Relaxed structures from a DFT study of a vacancy of Si next to interstitial F in SiC (P63mc); 4H polytype, on the hexagonal site of Si

They can include metastable forms, forms that only their symmetry keeps from distorting, and reference structures, such as a clean host or a free molecule. Many lattices were held, and may come from another functional. Learned potentials proposed many of the starting structures, and made any amorphous part.

A supercell with the defect (80 C, 1 F and 79 Si atoms, charge -1, net moment 2 μB), relaxed in HSE06:
160
Lattice="-6.1558 10.6622 0 7.6948 -2.6655 -10.0772 -12.3116 -5.3311 0" pbc="T T T"
Si -7.689 -2.668 -10.076
Si -1.545 -2.665 -10.072
Si -6.156 0.004 -10.069
Si -3.076 0.007 -10.07
Si -0.003 0.003 -10.072
Si -7.692 2.657 -10.075
Si -4.617 2.659 -10.068
Si -1.538 2.662 -10.071
C -4.62 -2.866 -8.269
C -6.354 0.129 -8.258
C -2.876 0.134 -8.256
C -6.163 -5.367 -8.194
C -3.074 -5.355 -8.195
C -7.69 -2.668 -8.187
C -1.544 -2.665 -8.183
C 1.54 -2.664 -8.186
C 4.613 -2.676 -8.188
C -9.257 -0.007 -8.186
C 0.025 -0.001 -8.183
C 3.088 -0.001 -8.187
C -10.771 2.659 -8.188
C -7.701 2.684 -8.185
C -4.618 2.677 -8.181
C -1.529 2.694 -8.182
C 1.539 2.666 -8.188
C -6.157 5.336 -8.186
C -3.082 5.334 -8.186
C -0.003 5.337 -8.188
F -4.631 -1.504 -7.833
Si -4.615 -6.233 -7.559
Si -6.188 -3.608 -7.556
Si -3.05 -3.599 -7.556
Si -0.002 -3.55 -7.558
Si -7.692 -0.881 -7.553
Si -1.54 -0.878 -7.551
Si 1.548 -0.886 -7.559
Si 4.613 -0.906 -7.56
Si -9.228 1.771 -7.561
Si -3.079 1.788 -7.55
Si -0.004 1.777 -7.56
Si 3.08 1.779 -7.561
Si -7.695 4.437 -7.559
Si -4.62 4.444 -7.557
Si 1.529 4.444 -7.56
Si -1.538 4.453 -7.558
Si -3.082 7.104 -7.559
Si 0.001 7.107 -7.56
Si -6.153 1.782 -7.549
C -7.693 -6.222 -5.664
C -9.232 -3.554 -5.666
C -6.156 -3.557 -5.666
C -3.082 -3.552 -5.668
C -10.777 -0.888 -5.662
C -7.7 -0.886 -5.658
C -1.536 -0.884 -5.658
C 1.542 -0.888 -5.662
C -12.312 1.778 -5.663
C -9.235 1.777 -5.662
C -6.16 1.789 -5.657
C -3.077 1.789 -5.658
C -0.001 1.778 -5.663
C -10.773 4.442 -5.664
C -7.699 4.447 -5.661
C -4.62 4.447 -5.66
C -1.54 4.448 -5.661
C -6.159 7.11 -5.663
C -3.079 7.108 -5.662
C -4.619 -0.871 -5.436
Si -6.153 -5.329 -5.039
Si -7.691 -2.659 -5.042
Si -1.544 -2.658 -5.043
Si -4.618 -2.647 -5.038
Si -9.232 0 -5.04
Si -6.151 0.006 -5.044
Si -3.084 0.006 -5.046
Si -0.001 0.001 -5.042
Si 3.081 0.002 -5.044
Si -10.77 2.666 -5.04
Si -7.693 2.668 -5.04
Si -4.618 2.665 -5.039
Si -1.542 2.667 -5.044
Si 1.541 2.665 -5.046
Si -9.236 5.338 -5.04
Si -6.158 5.334 -5.04
Si -3.08 5.332 -5.039
Si 0 5.332 -5.04
Si -4.619 7.998 -5.043
Si -1.538 7.996 -5.04
C -9.23 -5.331 -3.157
C -10.767 -2.67 -3.158
C -13.851 2.664 -3.152
C -10.772 2.666 -3.151
C -1.539 2.663 -3.154
C -9.235 5.334 -3.152
C -7.697 7.997 -3.151
C -4.62 7.994 -3.155
C -7.693 -2.667 -3.15
C -4.619 -2.681 -3.134
C -12.312 -0.003 -3.149
C -9.237 0.001 -3.147
C -6.173 0.01 -3.131
C -3.063 0.009 -3.133
C 0.005 -0.001 -3.15
C -7.696 2.666 -3.15
C -4.617 2.666 -3.147
C -12.311 5.328 -3.149
C -6.157 5.331 -3.149
C -3.078 5.33 -3.149
Si -10.768 -4.447 -2.524
Si -7.692 -4.443 -2.519
Si -12.309 -1.791 -2.538
Si -9.231 -1.777 -2.522
Si -6.153 -1.772 -2.521
Si -3.081 -1.774 -2.522
Si -13.851 0.889 -2.519
Si -10.772 0.891 -2.518
Si -7.7 0.893 -2.509
Si -4.617 0.884 -2.522
Si -1.534 0.887 -2.515
Si -15.393 3.555 -2.527
Si -12.311 3.553 -2.516
Si -9.228 3.559 -2.523
Si -6.156 3.552 -2.519
Si -3.076 3.551 -2.521
Si -10.772 6.216 -2.51
Si -7.696 6.221 -2.52
Si -4.617 6.219 -2.519
Si -6.157 8.884 -2.522
C -12.309 -1.814 -0.653
C -10.767 -4.451 -0.629
C -9.233 -1.778 -0.624
C -6.157 -1.777 -0.621
C -13.845 0.883 -0.623
C -10.777 0.886 -0.621
C -7.701 0.891 -0.612
C -4.616 0.887 -0.62
C -1.535 0.879 -0.62
C -15.397 3.554 -0.647
C -12.311 3.553 -0.625
C -9.224 3.56 -0.643
C -6.152 3.553 -0.622
C -3.073 3.55 -0.624
C -13.848 6.218 -0.622
C -10.772 6.214 -0.615
C -7.693 6.22 -0.623
C -4.613 6.217 -0.623
C -9.235 8.881 -0.622
C -6.156 8.881 -0.626
Si -12.312 -0.045 -0.063
Si -10.768 -2.68 -0.009
Si -7.695 -2.668 0
Si -6.16 0 -0.001
Si -3.08 -0.007 -0.003
Si -16.926 2.664 0.001
Si -4.615 2.663 -0.001
Si -1.54 2.65 -0.007
Si -6.155 5.33 -0.001
Si -10.775 7.992 0
Si -7.696 7.995 -0.001
Si -6.152 10.655 -0.001

A supercell with the defect (80 C, 1 F and 79 Si atoms, charge -1), relaxed in HSE06:
160
Lattice="-6.1558 10.6622 0 7.6948 -2.6655 -10.0772 -12.3116 -5.3311 0" pbc="T T T"
Si -0.001 -5.332 -10.072
Si -1.546 -2.659 -10.069
Si 1.537 -2.662 -10.071
Si 4.62 -2.666 -10.075
Si -0.004 0.01 -10.069
Si 3.083 0.004 -10.076
Si -4.614 2.654 -10.069
Si -1.532 2.656 -10.069
Si -3.076 5.325 -10.072
Si -3.066 0.005 -10.032
C -4.615 -2.935 -8.304
C -6.39 0.138 -8.305
C -6.164 -5.352 -8.189
C -3.065 -5.341 -8.189
C -7.69 -2.663 -8.186
C -1.532 -2.661 -8.183
C 1.546 -2.663 -8.184
C 4.616 -2.671 -8.187
C -9.258 0.001 -8.19
C 0.033 -0.002 -8.183
C 3.092 0.001 -8.186
C -2.944 0.075 -8.246
C -10.77 2.669 -8.191
C -7.699 2.682 -8.189
C -4.61 2.667 -8.183
C -1.525 2.694 -8.183
C 1.544 2.669 -8.19
C -6.15 5.334 -8.184
C -3.077 5.333 -8.185
C -0.001 5.342 -8.188
Si -4.612 -6.217 -7.564
Si -6.161 -3.568 -7.558
Si -3.063 -3.552 -7.56
Si -0.001 -3.547 -7.561
Si -7.709 -0.886 -7.559
Si -1.569 -0.856 -7.585
Si 1.548 -0.882 -7.562
Si 4.618 -0.898 -7.561
Si -3.065 1.732 -7.586
Si -9.231 1.779 -7.564
Si -6.148 1.79 -7.56
Si -0.002 1.775 -7.567
Si 3.082 1.779 -7.563
Si -7.69 4.445 -7.56
Si -4.612 4.436 -7.56
Si -1.535 4.447 -7.562
Si 1.528 4.444 -7.563
Si -3.078 7.105 -7.559
Si 0.004 7.112 -7.562
F -4.846 -1.016 -6.873
C -7.693 -6.221 -5.664
C -9.229 -3.551 -5.667
C -6.153 -3.555 -5.658
C -3.081 -3.548 -5.66
C -10.773 -0.887 -5.666
C -7.694 -0.885 -5.658
C -1.533 -0.886 -5.668
C 1.545 -0.887 -5.664
C -12.309 1.78 -5.666
C -9.232 1.779 -5.666
C -6.153 1.773 -5.66
C -3.074 1.779 -5.67
C 0.004 1.779 -5.666
C -10.77 4.445 -5.666
C -7.692 4.444 -5.662
C -4.616 4.442 -5.662
C -1.537 4.447 -5.664
C -6.156 7.109 -5.664
C -3.077 7.108 -5.664
C -4.649 -0.906 -5.46
Si -1.54 2.665 -5.053
Si -9.23 -5.328 -5.045
Si -6.153 -5.334 -5.04
Si -7.69 -2.662 -5.038
Si -4.617 -2.714 -4.97
Si -1.538 -2.654 -5.046
Si -9.236 0.004 -5.041
Si -6.198 0.025 -4.969
Si -3.052 0.015 -5.039
Si 0.001 0.001 -5.049
Si -10.769 2.669 -5.043
Si -7.691 2.667 -5.043
Si -4.607 2.661 -5.045
Si 1.542 2.666 -5.047
Si -9.23 5.335 -5.043
Si -6.152 5.333 -5.041
Si -3.076 5.331 -5.043
Si 0.001 5.334 -5.043
Si -4.617 7.999 -5.046
Si -1.536 7.997 -5.042
C -9.23 -5.326 -3.158
C -10.766 -2.666 -3.159
C -12.308 0 -3.156
C -9.233 0.002 -3.151
C 0.003 0.002 -3.154
C -13.848 2.666 -3.156
C -10.766 2.669 -3.158
C -7.69 2.664 -3.155
C -1.539 2.663 -3.16
C -12.308 5.33 -3.15
C -9.231 5.336 -3.156
C -6.153 5.332 -3.151
C -3.077 5.331 -3.154
C -7.694 7.998 -3.151
C -4.618 7.996 -3.158
C -7.691 -2.664 -3.147
C -4.617 -2.683 -3.102
C -6.17 0.008 -3.101
C -3.079 -0.002 -3.142
C -4.614 2.665 -3.15
Si -10.769 -4.441 -2.524
Si -7.69 -4.444 -2.518
Si -12.308 -1.783 -2.536
Si -9.232 -1.774 -2.518
Si -6.158 -1.779 -2.498
Si -3.072 -1.778 -2.509
Si -13.848 0.889 -2.527
Si -10.769 0.895 -2.518
Si -7.706 0.899 -2.496
Si -4.614 0.893 -2.508
Si -1.536 0.889 -2.52
Si -15.392 3.559 -2.535
Si -12.303 3.553 -2.518
Si -9.224 3.56 -2.522
Si -6.152 3.554 -2.519
Si -3.073 3.554 -2.522
Si -10.769 6.204 -2.496
Si -7.692 6.221 -2.52
Si -4.613 6.221 -2.521
Si -6.154 8.888 -2.523
C -12.307 -1.791 -0.654
C -15.399 3.563 -0.654
C -9.218 3.562 -0.653
C -10.768 -4.441 -0.629
C -9.229 -1.775 -0.623
C -6.154 -1.777 -0.61
C -13.846 0.89 -0.637
C -10.765 0.894 -0.634
C -7.697 0.894 -0.608
C -4.612 0.891 -0.615
C -1.536 0.888 -0.625
C -12.302 3.556 -0.633
C -6.148 3.555 -0.624
C -3.071 3.557 -0.625
C -13.845 6.221 -0.623
C -10.769 6.213 -0.609
C -7.689 6.224 -0.625
C -4.61 6.222 -0.625
C -9.231 8.885 -0.617
C -6.154 8.888 -0.627
Si -12.307 -5.33 -0.005
Si -13.844 -2.665 -0.004
Si -10.771 -2.664 -0.005
Si -15.379 0.004 -0.001
Si -12.301 0.002 -0.035
Si -16.925 2.669 -0.005
Si -13.843 2.672 -0.035
Si -15.387 5.33 -0.004
Si -6.152 5.332 -0.002
Si -7.691 7.997 0
